Relaxed crystal structures

LaRhSn (P-62m), relaxed in r2SCAN+rVV10:
{"group": "P-62m", "cell": {"a": 7.475, "c": 4.225}, "sites": [["La", "3f", 0.4174, 0, 0], ["Rh", "1a", 0, 0, 0], ["Rh", "2d", "1/3", "2/3", 0.5], ["Sn", "3g", 0.7556, 0, 0.5]]}

La2Sn5 (Cmmm), relaxed in r2SCAN+rVV10:
{"group": "Cmmm", "cell": {"a": 4.621, "b": 36.074, "c": 4.704}, "sites": [["La", "4i", 0, 0.2982, 0], ["La", "4i", 0, 0.4324, 0], ["Sn", "2a", 0, 0, 0], ["Sn", "2c", 0.5, 0, 0.5], ["Sn", "4i", 0, 0.1359, 0], ["Sn", "4j", 0, 0.0723, 0.5], ["Sn", "4j", 0, 0.223, 0.5], ["Sn", "4j", 0, 0.3635, 0.5]]}

LaPdIn (P-62m), relaxed in r2SCAN+rVV10:
{"group": "P-62m", "cell": {"a": 7.741, "c": 4.131}, "sites": [["La", "3f", 0.4148, 0, 0], ["Pd", "1a", 0, 0, 0], ["Pd", "2d", "1/3", "2/3", 0.5], ["In", "3g", 0.755, 0, 0.5]]}
